Relaxed surfaces of CaNb3O6 (Immm)

Miller indices refer to the conventional cell with roughly a = 6.7 Å, b = 7.1 Å, c = 10.3 Å. A slab's termination, or an adsorbate's site, needn't be the most stable one. Unless it was free, the lattice is the bulk crystal's, which may come from another functional.

A (101) slab (8 Ca, 24 Nb and 48 O atoms), relaxed in r2SCAN+rVV10:
80
Lattice="7.0642 0 0 0.0134 12.2293 0 0 0 25.1708" pbc="T T F"
O 6.343 5.344 7.641
O 2.818 11.458 7.641
O 0.759 2.834 7.654
O 4.298 8.949 7.654
O 2.257 5.342 7.814
O 5.796 11.456 7.814
Ca 0.738 0.421 8.233
Ca 4.277 6.536 8.233
Nb 4.192 0.134 8.664
Nb 2.223 3.566 8.68
Nb 6.279 3.625 8.71
Nb 0.666 6.248 8.664
Nb 2.754 9.74 8.71
Nb 5.762 9.681 8.68
O 2.782 1.595 8.937
O 6.321 7.71 8.937
O 5.723 1.671 8.975
O 4.301 4.084 8.972
O 2.197 7.786 8.975
O 0.775 10.199 8.972
O 0.395 0.225 10.605
O 3.933 6.34 10.605
O 4.551 0.148 10.665
O 2.378 3.809 10.66
O 1.026 6.262 10.665
O 5.917 9.923 10.66
Nb 0.407 4.328 10.903
Nb 3.946 10.443 10.903
Nb 6.022 1.629 11.002
Nb 4.421 4.372 11.011
Nb 2.497 7.744 11.002
Nb 0.896 10.487 11.011
Ca 2.36 1.352 11.224
Ca 5.899 7.467 11.224
O 4.359 2.497 11.694
O 0.833 8.612 11.694
O 0.35 2.67 12.058
O 6.018 5.101 12.054
O 3.889 8.784 12.058
O 2.492 11.215 12.054
O 5.961 0.972 13.113
O 3.832 4.656 13.117
O 2.436 7.087 13.113
O 0.307 10.77 13.117
O 1.952 1.145 13.477
O 5.491 7.259 13.477
Ca 3.95 2.289 13.947
Ca 0.425 8.404 13.947
Nb 0.288 2.012 14.169
Nb 5.428 5.384 14.16
Nb 3.827 8.127 14.169
Nb 1.903 11.499 14.16
Nb 2.378 5.428 14.268
Nb 5.917 11.543 14.268
O 1.76 3.494 14.505
O 0.407 5.947 14.511
O 5.299 9.609 14.505
O 3.946 12.062 14.511
O 5.916 3.417 14.566
O 2.391 9.531 14.566
O 0.588 1.971 16.195
O 3.529 2.046 16.234
O 5.549 5.672 16.199
O 4.127 8.085 16.195
O 7.067 8.161 16.234
O 2.024 11.787 16.199
Nb 0.032 0.016 16.461
Nb 4.088 0.075 16.491
Nb 2.119 3.508 16.507
Nb 3.571 6.131 16.461
Nb 0.562 6.19 16.491
Nb 5.658 9.623 16.507
Ca 5.573 3.22 16.938
Ca 2.048 9.335 16.938
O 0.528 4.414 17.357
O 4.067 10.529 17.357
O 5.552 0.807 17.517
O 3.506 4.412 17.53
O 2.026 6.922 17.517
O 7.045 10.527 17.53

A (100) slab (16 Ca, 48 Nb and 96 O atoms), relaxed in r2SCAN+rVV10:
160
Lattice="10.2578 0 0 0 14.1163 0 0 0 28.6783" pbc="T T F"
O 1.37 4.996 7.648
O 8.887 4.996 7.648
O 1.37 12.054 7.648
O 8.887 12.054 7.648
O 1.372 2.065 7.652
O 8.886 2.065 7.652
Ca 0 7.056 7.66
O 1.372 9.123 7.652
O 8.886 9.123 7.652
Ca 0 14.114 7.66
Nb 0 3.531 8.053
Nb 0 10.589 8.053
O 3.385 3.521 9.182
O 6.873 3.521 9.182
O 3.385 10.579 9.182
O 6.873 10.579 9.182
O 1.601 -0.001 9.388
O 8.656 -0.001 9.388
Nb 2.173 1.973 9.4
Nb 8.084 1.973 9.4
Nb 2.176 5.087 9.396
Nb 8.082 5.087 9.396
O 1.601 7.057 9.388
O 8.656 7.057 9.388
Nb 2.173 9.031 9.4
Nb 8.084 9.031 9.4
Nb 2.176 12.145 9.396
Nb 8.082 12.145 9.396
Nb 0 3.535 10.653
Ca 5.129 3.533 10.712
Nb 0 10.593 10.653
Ca 5.129 10.591 10.712
O 3.766 1.408 10.83
O 6.492 1.408 10.83
O 3.768 5.647 10.829
O 6.489 5.647 10.829
O 3.766 8.467 10.83
O 6.492 8.467 10.83
O 3.768 12.705 10.829
O 6.489 12.705 10.829
Ca 0 -0.001 11.111
Ca 0 7.057 11.111
O 1.354 2.121 11.251
O 8.904 2.121 11.251
O 1.357 4.939 11.255
O 8.901 4.939 11.255
O 1.354 9.179 11.251
O 8.904 9.179 11.251
O 1.357 11.997 11.255
O 8.901 11.997 11.255
Nb 5.129 7.055 11.375
Nb 5.129 14.113 11.375
O 3.519 3.527 12.625
O 6.739 3.527 12.625
O 3.519 10.585 12.625
O 6.739 10.585 12.625
O 1.652 0.004 12.737
O 8.605 0.004 12.737
Nb 2.861 1.593 12.661
Nb 7.397 1.593 12.661
Nb 2.858 5.468 12.661
Nb 7.399 5.468 12.661
O 1.652 7.062 12.737
O 8.605 7.062 12.737
Nb 2.861 8.651 12.661
Nb 7.397 8.651 12.661
Nb 2.858 12.526 12.661
Nb 7.399 12.526 12.661
Nb 5.129 -0.001 13.967
Nb 5.129 7.057 13.967
O 1.381 2.141 14.207
O 8.877 2.141 14.207
O 1.381 4.921 14.204
O 8.877 4.921 14.204
O 1.381 9.199 14.207
O 8.877 9.199 14.207
O 1.381 11.979 14.204
O 8.877 11.979 14.204
Ca 5.129 3.533 14.303
Ca 5.129 10.591 14.303
Ca 0 -0.001 14.375
Ca 0 7.057 14.375
O 3.748 1.392 14.471
O 6.509 1.392 14.471
O 3.748 5.67 14.475
O 6.51 5.67 14.475
O 3.748 8.45 14.471
O 6.509 8.45 14.471
O 3.748 12.728 14.475
O 6.51 12.728 14.475
Nb 0 3.533 14.712
Nb 0 10.591 14.712
O 3.476 3.528 15.941
O 6.781 3.528 15.941
O 3.476 10.586 15.941
O 6.781 10.586 15.941
Nb 2.268 1.94 16.017
Nb 7.99 1.94 16.017
Nb 2.27 5.123 16.017
Nb 7.987 5.123 16.017
Nb 2.268 8.998 16.017
Nb 7.99 8.998 16.017
Nb 2.27 12.181 16.017
Nb 7.987 12.181 16.017
O 1.61 0.005 16.053
O 8.647 0.005 16.053
O 1.61 7.063 16.053
O 8.647 7.063 16.053
Nb 0 3.535 17.303
Nb 0 10.594 17.303
O 3.775 1.411 17.427
O 6.483 1.411 17.427
O 3.772 5.652 17.423
O 6.486 5.652 17.423
O 3.775 8.469 17.427
O 6.483 8.469 17.427
O 3.772 12.71 17.423
O 6.486 12.71 17.423
Ca 5.129 3.533 17.568
Ca 5.129 10.592 17.568
O 1.363 2.124 17.848
O 8.894 2.124 17.848
O 1.36 4.944 17.849
O 8.897 4.944 17.849
O 1.363 9.182 17.848
O 8.894 9.182 17.848
O 1.36 12.002 17.849
O 8.897 12.002 17.849
Ca 0 -0.001 17.966
Ca 0 7.057 17.966
Nb 5.129 7.055 18.025
Nb 5.129 14.114 18.025
Nb 2.956 1.559 19.278
Nb 7.302 1.559 19.278
O 3.527 3.533 19.291
O 6.73 3.533 19.291
Nb 2.953 5.503 19.282
Nb 7.305 5.503 19.282
Nb 2.956 8.617 19.278
Nb 7.302 8.617 19.278
O 3.527 10.591 19.291
O 6.73 10.591 19.291
Nb 2.953 12.561 19.282
Nb 7.305 12.561 19.282
O 1.744 0.011 19.496
O 8.513 0.011 19.496
O 1.744 7.069 19.496
O 8.513 7.069 19.496
Nb 5.129 0.001 20.626
Nb 5.129 7.059 20.626
O 3.757 1.467 21.026
O 6.501 1.467 21.026
Ca 5.129 3.535 21.018
O 3.758 5.594 21.031
O 6.499 5.594 21.031
O 3.757 8.525 21.026
O 6.501 8.525 21.026
Ca 5.129 10.593 21.018
O 3.758 12.653 21.031
O 6.499 12.653 21.031

A (101) slab (12 Ca, 36 Nb and 72 O atoms), relaxed in r2SCAN+rVV10 with the first 52 atoms held:
120
Lattice="7.0642 0 0 0.0134 12.2293 0 0 0 30.7671" pbc="T T F"
O 4.331 2.499 11.702
O 0.806 8.613 11.702
O 0.371 2.679 12.064
O 6.044 5.095 12.065
O 3.91 8.794 12.064
O 2.519 11.21 12.065
O 5.939 0.962 13.107
O 3.806 4.661 13.106
O 2.414 7.077 13.107
O 0.28 10.776 13.106
O 1.979 1.143 13.469
O 5.518 7.257 13.469
Ca 3.937 2.269 13.969
Ca 0.411 8.384 13.969
Nb 0.304 2.003 14.135
Nb 5.422 5.376 14.134
Nb 3.843 8.118 14.135
Nb 1.897 11.49 14.134
Nb 2.358 5.435 14.298
Nb 5.897 11.55 14.298
O 5.919 3.415 14.493
O 2.394 9.529 14.493
O 1.806 3.508 14.609
O 0.414 5.924 14.61
O 5.345 9.623 14.609
O 3.953 12.038 14.61
O 0.596 1.954 16.158
O 5.527 5.653 16.157
O 4.135 8.069 16.158
O 2.001 11.768 16.157
O 3.547 2.047 16.275
O 0.022 8.162 16.275
Nb 0.044 0.027 16.47
Nb 3.583 6.142 16.47
Nb 4.044 0.086 16.633
Nb 2.098 3.459 16.632
Nb 0.519 6.201 16.633
Nb 5.637 9.574 16.632
Ca 5.53 3.193 16.798
Ca 2.004 9.308 16.798
O 0.423 4.32 17.298
O 3.961 10.434 17.298
O 5.661 0.801 17.661
O 3.527 4.5 17.66
O 2.135 6.916 17.661
O 7.066 10.615 17.66
O 3.422 0.367 18.703
O 2.031 2.783 18.703
O 6.961 6.482 18.703
O 5.57 8.898 18.703
O 5.135 2.963 19.065
O 1.609 9.078 19.065
O 6.343 5.347 7.642
O 2.817 11.462 7.642
O 0.757 2.838 7.656
O 4.296 8.952 7.656
O 2.261 5.35 7.809
O 5.799 11.464 7.809
Ca 0.737 0.426 8.243
Ca 4.276 6.541 8.243
Nb 4.193 0.14 8.66
Nb 2.226 3.576 8.675
Nb 6.281 3.63 8.714
Nb 0.667 6.255 8.66
Nb 2.756 9.744 8.714
Nb 5.765 9.69 8.675
O 2.787 1.605 8.929
O 6.326 7.719 8.929
O 5.722 1.676 8.988
O 4.305 4.093 8.982
O 2.197 7.791 8.988
O 0.779 10.208 8.982
O 0.396 0.229 10.616
O 3.935 6.344 10.616
O 4.548 0.153 10.659
O 2.38 3.817 10.65
O 1.022 6.267 10.659
O 5.919 9.932 10.65
Nb 0.418 4.332 10.903
Nb 3.957 10.447 10.903
Nb 6.014 1.635 11.017
Nb 4.423 4.373 11.025
Nb 2.488 7.75 11.017
Nb 0.898 10.487 11.025
Ca 2.362 1.357 11.214
Ca 5.901 7.471 11.214
Ca 0.04 4.106 19.553
Ca 3.579 10.22 19.553
Nb 5.043 1.09 19.742
Nb 3.453 3.827 19.75
Nb 1.518 7.204 19.742
Nb 6.992 9.942 19.75
Nb 1.984 1.13 19.864
Nb 5.523 7.245 19.864
O 0.022 1.645 20.117
O 4.919 5.31 20.108
O 3.56 7.76 20.117
O 1.393 11.424 20.108
O 2.006 5.233 20.151
O 5.545 11.348 20.151
O 5.162 1.369 21.785
O 3.744 3.786 21.779
O 6.68 3.858 21.838
O 1.636 7.484 21.785
O 0.219 9.901 21.779
O 3.154 9.972 21.838
Nb 3.185 1.833 22.053
Nb 0.176 1.887 22.092
Nb 5.274 5.322 22.107
Nb 6.724 7.947 22.053
Nb 3.715 8.001 22.092
Nb 1.748 11.437 22.107
Ca 1.665 5.036 22.524
Ca 5.204 11.151 22.524
O 0.141 0.113 22.958
O 3.68 6.227 22.958
O 3.123 0.115 23.125
O 1.645 2.625 23.111
O 6.662 6.23 23.125
O 5.184 8.739 23.111

A (132) slab (12 Ca, 36 Nb and 72 O atoms), relaxed in r2SCAN+rVV10:
120
Lattice="7.0642 0 0 -1.1367 16.8015 0 0 0 27.6335" pbc="T T F"
O 5.997 4.217 7.266
O 0.509 10.072 7.92
O 3.463 10.278 8.011
Ca 0.266 12.386 8.215
O 2.349 3.14 8.449
Nb 0.355 3.656 8.433
O 3.438 14.172 8.425
O -0.195 14.541 8.416
O 4.332 1.513 8.527
Nb 4.624 3.554 8.484
O 1.887 7.601 8.935
Nb 1.977 9.497 8.903
Nb 3.564 12.35 8.871
Ca 5.552 9.63 9.082
O 5.439 11.889 9.138
O 5.895 7.406 9.238
Nb 2.27 1.326 9.278
Nb 6.114 1.471 9.367
O 1.714 16.159 9.517
O 1.87 11.541 9.632
O 0.569 0.287 9.927
O 0.509 4.981 9.891
O 4.121 4.744 9.963
Nb 0.055 15.091 10.106
Ca 3.873 6.974 10.297
Nb 3.144 14.947 10.283
Nb 0.259 7.087 10.374
O 0.562 9.102 10.475
O 3.504 9.26 10.46
O 0.029 13.136 10.739
Nb 5.912 3.989 10.834
O 5.105 14.702 10.818
O 2.728 1.877 11.105
Nb 5.058 12.612 11.107
O 5.796 1.907 11.223
Nb 1.932 12.812 11.248
Ca 2.351 4.238 11.332
O 1.933 6.515 11.469
O 5.676 10.625 11.526
O 5.949 6.078 11.555
O 3.118 16.266 11.895
O 3.403 11.704 12.069
O 0.142 15.84 12.151
Ca 0.792 1.332 12.348
Nb 4.048 9.666 12.307
O 0.412 3.664 12.438
Nb 0.038 9.451 12.383
O 4.427 3.573 12.491
Nb 4.216 1.549 12.592
O 3.946 7.633 12.715
O 1.973 9.185 12.931
Nb 1.772 15.276 13.048
O 1.443 13.279 13.108
Nb 5.893 7.304 13.172
O 5.509 13.099 13.21
Ca 5.173 15.408 13.219
Nb 1.921 7.192 13.331
O 5.855 0.877 13.475
O 2.49 5.102 13.634
O 2.8 0.548 13.651
O 0.28 6.17 14
O -0.029 10.724 13.983
O 3.979 10.395 14.159
Nb 0.849 4.08 14.304
Ca 3.525 12.666 14.415
O 3.189 14.975 14.424
Nb 3.942 3.969 14.462
O 0.191 14.795 14.526
Nb -0.138 12.797 14.586
O 0.798 2.087 14.703
O 5.888 3.639 14.919
Nb 5.619 9.724 15.042
O 5.408 7.699 15.143
O 2.359 7.608 15.196
Nb 5.787 1.607 15.327
Nb 2.733 1.821 15.251
Ca 1.978 9.94 15.286
O 1.492 12.234 15.483
O 5.295 16.37 15.565
O 5.581 11.808 15.739
O 4.159 0.647 16.108
O 3.885 5.194 16.079
O 0.838 4.757 16.165
Ca 0.42 7.034 16.302
O 4.039 9.365 16.411
Nb -0.298 15.262 16.386
O 0.043 9.395 16.529
Nb 3.64 15.462 16.527
Nb 3.923 7.283 16.8
O 3.593 13.372 16.816
O 1.605 14.938 16.895
O 6.331 2.013 17.174
O 2.208 2.171 17.159
Nb 2.511 4.185 17.26
Ca 5.962 4.299 17.337
Nb 5.554 13.127 17.351
Nb 1.579 12.983 17.527
O 2.262 6.292 17.743
O 5.714 6.528 17.671
O 2.202 10.986 17.706
O -0.236 16.532 18.002
O -0.08 11.915 18.117
Nb 3.721 9.802 18.267
O 3.94 3.867 18.396
Nb 0.5 9.946 18.356
O 3.259 16.185 18.496
Ca 4.283 1.642 18.552
Nb 0.793 1.776 18.731
O 0.884 3.671 18.699
Nb 5.134 15.723 18.763
Nb 5.21 7.718 19.15
O 5.502 9.76 19.107
Nb 2.416 7.616 19.202
O 0.421 8.132 19.185
O 1.828 13.533 19.218
O 5.26 13.902 19.208
Ca 1.368 15.688 19.418
O 6.372 0.994 19.623
O 2.262 1.2 19.714
O 3.838 7.056 20.368

A (011) slab (8 Ca, 24 Nb and 48 O atoms), relaxed in r2SCAN+rVV10 with the first 32 atoms held:
80
Lattice="7.0642 0 0 -0.7533 11.7701 0 0 0 25.0887" pbc="T T F"
Nb 6.007 4.355 10.479
Nb 2.098 10.24 10.479
Ca 0.781 1.455 10.787
Ca 2.374 4.43 10.784
Ca 3.937 7.34 10.787
Ca 5.53 10.315 10.784
Nb 4.213 1.53 11.092
Nb 0.304 7.415 11.092
O 5.888 0.631 11.703
O 0.392 3.578 11.711
O 1.979 6.516 11.703
O 3.547 9.463 11.711
O 2.784 0.23 11.763
O 4.504 3.439 11.764
O 5.939 6.115 11.763
O 0.596 9.324 11.764
O 0.784 1.303 13.325
O 2.505 4.511 13.325
O 3.94 7.188 13.325
O 5.661 10.396 13.325
Nb 5.792 0.681 13.698
Nb 2.728 0.855 13.693
Nb 3.953 3.139 13.693
Nb 0.889 3.313 13.687
Nb 1.883 6.566 13.698
Nb 5.883 6.74 13.693
Nb 0.044 9.024 13.693
Nb 4.044 9.198 13.687
O 5.897 2.69 14.061
O 0.267 5.367 14.06
O 1.988 8.576 14.061
O 3.422 11.252 14.06
O 4.413 3.198 7.349
O 0.504 9.083 7.349
O 2.942 0.456 7.362
O 6.097 6.341 7.362
Nb 2.295 2.562 7.856
Nb 5.45 8.447 7.856
O 0.669 1.36 8.046
Nb 6.259 2.772 7.979
O 2.396 4.578 8.046
Nb 0.41 5.033 7.98
Nb 4.569 5.132 8.009
O 3.825 7.245 8.046
Nb 2.351 8.657 7.979
O 5.551 10.463 8.046
Nb 3.565 10.918 7.98
Nb 0.66 11.017 8.009
O 2.799 2.291 9.786
O 5.954 8.176 9.786
O 5.78 2.359 9.853
O 4.232 5.307 9.923
O 0.479 5.645 9.856
O 1.871 8.244 9.853
O 0.323 11.192 9.923
O 3.635 11.53 9.856
O 6.327 0.393 15.583
O 2.212 0.552 15.586
O 0.862 3.325 15.647
O 3.922 3.731 15.587
O 2.418 6.278 15.583
O 5.367 6.437 15.586
O 4.018 9.21 15.647
O 0.013 9.616 15.587
Nb 2.577 2.403 16.42
Nb 5.732 8.288 16.42
Ca 6.005 2.493 16.659
Ca 0.497 5.384 16.664
Ca 2.096 8.378 16.659
Ca 3.652 11.269 16.664
Nb 3.978 5.444 16.939
Nb 0.069 11.329 16.939
O 3.989 1.646 17.323
O 0.08 7.531 17.323
O 5.526 4.612 17.521
O 1.617 10.497 17.521
O 0.918 1.349 17.576
O 2.539 4.374 17.576
O 4.074 7.234 17.576
O 5.694 10.259 17.576

A (121) slab (16 Ca, 48 Nb and 96 O atoms), relaxed in r2SCAN+rVV10:
160
Lattice="11.7941 0 0 3.3238 13.7332 0 0 0 28.7617" pbc="T T F"
O 3.103 5.319 7.523
O 4.765 12.185 7.523
Nb 4.845 4.969 8.206
Nb 6.507 11.835 8.206
O 0.365 0.937 8.422
O 2.027 7.803 8.422
O 5.168 3.155 8.653
O 6.83 10.022 8.653
O 6.011 6.252 9.003
O 7.673 13.119 9.003
Nb 2.414 5.995 9.232
Nb 4.076 12.861 9.232
Ca 6.89 1.963 9.345
Ca 8.552 8.83 9.345
Nb 1.428 2 9.51
Nb 3.09 8.866 9.51
O 9.083 1.397 9.608
O 10.745 8.264 9.608
O 2.079 4.012 9.836
O 3.741 10.878 9.836
O 3.309 1.722 10.002
O 4.971 8.589 10.002
Nb 4.064 3.621 10.448
Nb 5.726 10.487 10.448
O 7.688 3.889 10.455
Nb 4.738 6.633 10.476
O 9.35 10.756 10.455
Nb 6.4 13.499 10.476
O 7.046 0.132 10.64
O 12.717 6.419 10.646
O 8.708 6.998 10.64
O 14.379 13.285 10.646
O 11.889 2.491 10.829
Ca 9.774 3.233 10.803
O 13.551 9.358 10.829
Ca 11.436 10.1 10.803
Nb 8.988 0.171 11.02
Nb 10.65 7.038 11.02
O 5.678 2.459 11.334
O 7.34 9.325 11.334
O 5.223 4.973 11.544
O 6.885 11.839 11.544
O 10.545 5.164 11.727
O 12.207 12.031 11.727
Nb 0.379 0.716 11.86
Nb 2.041 7.583 11.86
Ca 12.739 4.321 12.045
Ca 14.401 11.188 12.045
Nb 6.939 3.884 12.15
Nb 8.601 10.751 12.15
O 2.399 0.475 12.299
O 10.084 1.267 12.278
O 4.061 7.342 12.299
O 11.745 8.133 12.278
Nb 6.355 0.837 12.359
O 3.097 3.357 12.394
Nb 8.017 7.704 12.359
O 4.758 10.223 12.394
O 7.734 5.768 12.876
O 9.396 12.634 12.876
O 8.785 3.515 12.981
O 10.447 10.382 12.981
O 1.728 6.124 13.325
O 3.39 12.991 13.325
O 0.854 2.14 13.372
O 2.516 9.007 13.372
Nb 8.527 1.591 13.573
Ca 3.868 5.214 13.597
Nb 9.62 5.427 13.608
Nb 10.189 8.458 13.573
Ca 5.53 12.08 13.597
Nb 11.282 12.294 13.608
O 4.893 1.284 13.687
O 6.555 8.151 13.687
Nb 2.841 1.93 13.78
Nb 4.503 8.796 13.78
O 5.931 4.14 13.936
O 7.592 11.007 13.936
O 11.413 4.433 14.159
O 13.075 11.3 14.159
O 10.821 6.816 14.603
O 12.483 13.683 14.603
O 2.848 0.242 14.826
O 4.51 7.109 14.826
Nb 5.938 2.453 14.981
Nb 7.599 9.32 14.981
O 3.886 3.099 15.074
O 5.548 9.965 15.074
Nb 12.046 2.792 15.189
Nb 12.615 5.822 15.153
Ca 6.572 6.036 15.164
Nb 13.708 9.658 15.189
Nb 14.277 12.689 15.153
Ca 8.234 12.902 15.164
O 7.925 2.243 15.39
O 8.713 5.126 15.437
O 9.587 9.109 15.39
O 10.374 11.992 15.437
O 11.788 0.867 15.781
O 13.45 7.734 15.781
O 2.707 5.482 15.885
O 4.369 12.348 15.885
O 5.682 1.026 16.368
Nb 2.424 3.546 16.403
O 7.344 7.893 16.368
Nb 4.086 10.412 16.403
O 10.489 3.116 16.483
O 6.38 3.908 16.463
O 12.151 9.983 16.483
O 8.042 10.775 16.463
Nb 1.839 0.499 16.612
Nb 3.501 7.365 16.612
Ca 7.834 0.062 16.716
Ca 9.496 6.928 16.716
Nb 8.4 3.667 16.902
Nb 10.062 10.533 16.902
O 11.689 6.086 17.035
O 13.351 12.952 17.035
O 5.218 6.277 17.218
O 6.879 13.143 17.218
O 3.101 1.924 17.428
O 4.763 8.791 17.428
Nb 11.585 4.212 17.742
Nb 13.247 11.079 17.742
O 8.683 1.892 17.932
O 10.345 8.758 17.932
Ca 10.798 1.15 17.959
Ca 12.46 8.017 17.959
O 1.732 4.251 18.122
O 9.517 4.831 18.116
O 3.394 11.118 18.122
O 11.179 11.697 18.116
O 1.09 0.494 18.307
Nb 4.714 0.762 18.314
Nb 5.702 4.617 18.285
O 2.752 7.361 18.307
Nb 6.376 7.629 18.314
Nb 7.364 11.484 18.285
O 5.47 2.661 18.759
O 7.132 9.527 18.759
O 6.699 0.371 18.925
O 8.361 7.238 18.925
O 11.489 2.986 19.154
O 13.151 9.852 19.154
Nb 7.35 2.383 19.252
Nb 9.012 9.25 19.252
Ca 1.889 2.42 19.417
Ca 3.55 9.287 19.417
Nb 8.026 5.255 19.529
Nb 9.688 12.121 19.529
O 4.429 4.998 19.759
O 6.091 11.864 19.759
O 3.61 1.228 20.109
O 5.272 8.094 20.109
O 8.413 3.446 20.339
O 10.075 10.313 20.339
Nb 5.595 6.281 20.556
Nb 7.257 13.147 20.556
O 7.338 5.931 21.239
O 8.999 12.797 21.239

A (123) slab (20 Ca, 60 Nb and 120 O atoms), relaxed in r2SCAN+rVV10:
200
Lattice="7.0642 0 0 -1.4933 29.6956 0 0 0 26.4404" pbc="T T F"
O 0.147 13.774 7.495
O 2.932 28.622 7.495
O 1.843 8.266 7.634
O 4.628 23.113 7.634
O 5.884 7.915 7.685
O 1.605 22.763 7.685
O 0.923 0.363 7.939
O 3.709 15.211 7.939
Ca 3.909 6.727 8.124
Ca -0.37 21.574 8.124
Nb 5.624 14.611 8.303
Nb 1.345 29.459 8.303
Nb 1.615 14.658 8.361
Nb 4.4 29.506 8.361
O 6.031 1.828 8.478
O 6.038 5.454 8.481
O 1.851 5.732 8.546
Nb 0.256 6.988 8.47
O 1.753 16.676 8.478
O 1.759 20.302 8.481
O 4.636 20.58 8.546
Nb 3.041 21.835 8.47
O 0.437 10.687 8.59
O 3.223 25.535 8.59
O 3.418 10.895 8.675
O -0.861 25.743 8.675
Nb 1.962 9.685 8.883
Nb 4.748 24.532 8.883
Ca 5.424 9.683 8.982
Ca 1.145 24.531 8.982
Nb 1.176 1.931 9.189
Nb 3.961 16.779 9.189
Nb 4.199 1.798 9.289
O 2.715 3.249 9.298
Nb -0.079 16.646 9.289
O 5.501 18.097 9.298
O 2.069 13.348 9.743
O 5.06 13.424 9.746
O 4.854 28.196 9.743
O 0.781 28.272 9.746
O 3.571 8.361 9.757
O -0.708 23.209 9.757
O 0.581 8.357 9.863
O 3.367 23.205 9.863
O 0.388 3.721 10.274
O 3.984 5.663 10.256
O 3.173 18.569 10.275
O -0.294 20.511 10.256
Nb 1.957 4.956 10.363
Nb 5.965 5.11 10.423
Ca 0.058 12.14 10.356
Nb 4.742 19.804 10.363
Nb 1.686 19.958 10.423
Ca 2.844 26.987 10.356
Nb 3.465 12.072 10.585
Nb -0.813 26.92 10.585
O 1.99 10.671 10.782
O 5.139 11.028 10.84
O 4.776 25.518 10.782
O 0.861 25.876 10.84
O 0.539 1.131 10.86
O 3.325 15.979 10.86
Nb 2.397 0.168 11.127
Nb 5.183 15.016 11.127
O 3.987 1.566 11.192
O -0.292 16.414 11.192
Nb 0.081 7.186 11.446
Nb 4.086 7.37 11.385
Nb 2.866 22.034 11.446
Nb -0.192 22.218 11.385
O 2.024 6.624 11.507
O 4.809 21.471 11.507
Ca 1.573 14.833 11.642
Ca 4.359 29.681 11.642
O 5.684 8.558 11.671
O 1.405 23.406 11.671
O 3.75 13.589 11.949
O -0.528 28.437 11.949
O -0.376 13.722 12.023
O 2.409 28.569 12.023
O 2.409 3.937 12.108
O 5.318 4.026 12.073
O 5.194 18.785 12.108
O 1.039 18.873 12.073
Ca 0.376 2.749 12.572
O 3.419 9.078 12.573
O 0.032 11.029 12.613
Ca 3.161 17.596 12.572
O -0.86 23.926 12.573
O 2.817 25.877 12.613
Nb 5.06 10.308 12.733
Nb 0.781 25.155 12.733
Nb 1.969 10.477 12.81
Nb 4.755 25.325 12.81
O 2.298 1.306 12.984
Nb 3.815 2.732 12.971
O 5.084 16.153 12.984
Nb -0.464 17.58 12.971
O 5.492 1.656 13.241
O 3.961 6.554 13.199
O 1.213 16.504 13.241
O -0.318 21.401 13.199
Nb 5.638 5.477 13.47
O 0.09 6.904 13.456
Nb 1.36 20.325 13.47
O 2.876 21.752 13.456
Nb 3.205 12.58 13.63
Nb -1.074 27.427 13.63
Nb 0.114 12.749 13.708
Nb 2.9 27.597 13.708
O 5.142 12.028 13.828
O 0.864 26.876 13.828
Ca 2.013 5.461 13.868
O 1.755 13.979 13.867
Ca 4.798 20.308 13.868
O 4.54 28.826 13.867
O -0.02 4.272 14.333
O 2.765 19.12 14.333
O 4.135 4.184 14.368
O 5.55 9.336 14.417
O -0.144 19.032 14.368
O 1.271 24.183 14.417
O 1.424 9.468 14.492
O 4.209 24.316 14.492
Ca 3.601 8.224 14.799
O -0.509 14.499 14.769
Ca -0.678 23.072 14.799
O 2.276 29.347 14.769
O 0.365 1.586 14.933
O 3.15 16.434 14.933
Nb 2.308 1.023 14.994
Nb 5.094 15.871 14.994
Nb 5.366 0.839 15.055
Nb 1.088 15.687 15.055
O 5.466 6.643 15.249
O 1.188 21.491 15.249
Nb -0.008 8.041 15.314
Nb 2.777 22.889 15.314
O 1.85 7.078 15.58
O 0.035 12.029 15.6
O 4.635 21.926 15.581
O 2.82 26.877 15.6
O 3.184 12.387 15.658
O -1.095 27.234 15.658
Nb 1.709 10.985 15.855
Nb 4.494 25.833 15.855
Nb 3.488 3.099 16.017
Nb -0.791 17.947 16.017
Nb 0.432 3.253 16.077
Ca 5.116 10.917 16.084
Nb 3.218 18.101 16.077
Ca 0.837 25.765 16.084
O 5.469 2.546 16.184
O 2.001 4.489 16.166
O 1.19 17.394 16.184
O 4.786 19.336 16.166
O 4.593 14.7 16.578
O 0.314 29.548 16.578
O 0.114 9.633 16.694
O 3.105 9.709 16.697
O 1.603 14.696 16.683
O 2.9 24.481 16.694
O -1.173 24.557 16.697
O 4.388 29.544 16.683
O 6.738 4.96 17.143
O 2.459 19.808 17.143
Nb 5.253 6.411 17.151
Nb 0.975 21.259 17.151
Nb 1.213 6.278 17.251
Nb 3.998 21.126 17.251
Ca -0.249 13.374 17.458
Ca 2.536 28.222 17.458
Nb 3.212 13.372 17.557
Nb -1.067 28.22 17.557
O 1.757 12.162 17.766
O 4.542 27.009 17.765
O 0.538 2.478 17.894
O 4.737 12.37 17.85
O 3.324 17.325 17.894
O 0.458 27.218 17.85
Nb 2.133 1.222 17.97
O 3.415 2.755 17.959
O 3.422 6.381 17.962
Nb 4.918 16.069 17.97
O -0.864 17.603 17.959
O -0.857 21.229 17.962
Nb 3.56 8.399 18.079
Nb 6.615 8.446 18.137
Nb -0.719 23.247 18.079
Nb 2.336 23.294 18.137
Ca 5.544 1.483 18.316
Ca 1.265 16.33 18.316
O 1.465 7.846 18.502
O 4.251 22.694 18.502
O 3.569 0.294 18.756
O 3.332 14.792 18.806
O -0.71 15.142 18.756
O -0.947 29.639 18.806
O 5.027 9.283 18.945
O 0.749 24.131 18.945
